Relaxed structures: CdMnBr4

One point defect at a time was put into CdMnBr4: Br vacancy (next to 3 Cd); Cd vacancy; H interstitial. The perfect cell has 24 atoms. Its lattice was held, and the atoms relaxed.

A neutral Br vacancy (next to 3 Cd) in CdMnBr4 (R-3m), 24-atom cell, spin-polarized, relaxed in r2SCAN+rVV10 (VASP):
{"group": "R3m", "cell": {"a": 7.834, "c": 37.714}, "sites": [["Br", "3a", 0, 0, 0.2052], ["Br", "3a", 0, 0, 0.6274], ["Br", "3a", 0, 0, 0.7936], ["Br", "9b", 0.0022, 0.5011, 0.6234], ["Br", "9b", 0.1667, 0.3334, 0.5389], ["Br", "9b", 0.1673, 0.3346, 0.1268], ["Br", "9b", 0.1677, 0.3353, 0.7095], ["Cd", "3a", 0, 0, 0.9996], ["Cd", "9b", 0.0157, 0.5079, 0.0012], ["Mn", "3a", 0, 0, 0.4998], ["Mn", "9b", 0.0004, 0.5002, 0.4995]]}

A neutral Br vacancy (next to 3 Cd) in CdMnBr4 (R-3m), 24-atom cell, spin-polarized, relaxed in rev-vdW-DF2 (VASP):
{"group": "R3m", "cell": {"a": 7.846, "c": 37.684}, "sites": [["Br", "3a", 0, 0, 0.2062], ["Br", "3a", 0, 0, 0.3734], ["Br", "3a", 0, 0, 0.7947], ["Br", "9b", 0.0001, 0.5001, 0.7944], ["Br", "9b", 0.0013, 0.5006, 0.2064], ["Br", "9b", 0.0025, 0.5013, 0.6233], ["Br", "9b", 0.1678, 0.3355, 0.7105], ["Cd", "3a", 0, 0, 0.0006], ["Cd", "9b", 0.1736, 0.3471, 0.3322], ["Mn", "3a", 0, 0, 0.5], ["Mn", "9b", 0.1668, 0.3337, 0.8337]]}

A neutral Cd vacancy in CdMnBr4 (R-3m), 24-atom cell, spin-polarized, relaxed in r2SCAN+rVV10 (VASP):
{"group": "R-3m", "cell": {"a": 7.834, "c": 37.714}, "sites": [["Br", "6c", 0, 0, 0.2053], ["Br", "6c", 0, 0, 0.3771], ["Br", "18h", 0.0001, 0.5, 0.7944], ["Br", "18h", 0.0025, 0.5013, 0.3756], ["Cd", "9e", 0, 0.5, 0], ["Mn", "3b", 0, 0, 0.5], ["Mn", "9d", 0, 0.5, 0.5]]}

A neutral Cd vacancy in CdMnBr4 (R-3m), 24-atom cell, spin-polarized, relaxed in rev-vdW-DF2 (VASP):
{"group": "R-3m", "cell": {"a": 7.846, "c": 37.684}, "sites": [["Br", "6c", 0, 0, 0.2052], ["Br", "6c", 0, 0, 0.3778], ["Br", "18h", 0, 0.5, 0.2055], ["Br", "18h", 0.0031, 0.5015, 0.3761], ["Cd", "9e", 0, 0.5, 0], ["Mn", "3b", 0, 0, 0.5], ["Mn", "9d", 0, 0.5, 0.5]]}

A neutral H interstitial in CdMnBr4 (R-3m), 24-atom cell, spin-polarized, relaxed in r2SCAN+rVV10 (VASP):
25
Lattice="-3.9169 6.7843 0 -3.9169 -6.7843 0 0 4.5229 12.5713" pbc="T T T"
Br -3.929 -4.529 1.58
Br -5.887 -1.138 1.58
Br -1.97 -1.137 1.58
Br -3.946 2.244 1.586
Br -6.112 0.994 4.676
Br -3.95 -2.28 4.755
Br -2.043 1.152 4.797
Br -3.941 4.439 4.797
Mn -4.215 2.089 5.996
Mn -2.008 -1.159 6.24
Mn -0.086 2.268 6.308
Mn -1.996 5.576 6.308
H -3.219 2.664 7.082
Br -3.966 0.064 7.663
Br -5.845 3.318 7.663
Br -3.984 6.745 7.735
Br -1.576 3.613 7.988
Br -3.918 2.261 10.931
Br -5.899 5.64 10.926
Br -1.973 5.67 10.957
Br -3.91 9.025 10.957
Cd -1.972 1.121 12.538
Cd -3.932 4.516 12.538
Cd -0.015 4.514 12.542
Cd -1.964 7.912 12.563

A neutral H interstitial in CdMnBr4 (R-3m), 24-atom cell, spin-polarized, relaxed in rev-vdW-DF2 (VASP):
25
Lattice="-3.923 6.7948 0 -3.923 -6.7948 0 0 4.5299 12.5613" pbc="T T T"
Br -3.934 -4.535 1.601
Br -5.894 -1.139 1.601
Br -1.971 -1.138 1.601
Br -3.954 2.247 1.606
Br -6.13 0.99 4.677
Br -3.949 -2.28 4.751
Br -2.048 1.162 4.795
Br -3.941 4.441 4.795
Mn -4.229 2.088 5.973
Mn -2.003 -1.157 6.224
Mn -0.087 2.281 6.31
Mn -1.991 5.579 6.31
H -3.271 2.641 7.077
Br -3.97 0.071 7.648
Br -5.846 3.321 7.648
Br -3.993 6.755 7.725
Br -1.568 3.624 7.976
Br -3.922 2.266 10.904
Br -5.908 5.649 10.9
Br -1.974 5.682 10.932
Br -3.912 9.039 10.932
Cd -1.974 1.124 12.529
Cd -3.936 4.523 12.529
Cd -0.013 4.522 12.536
Cd -1.965 7.925 12.559
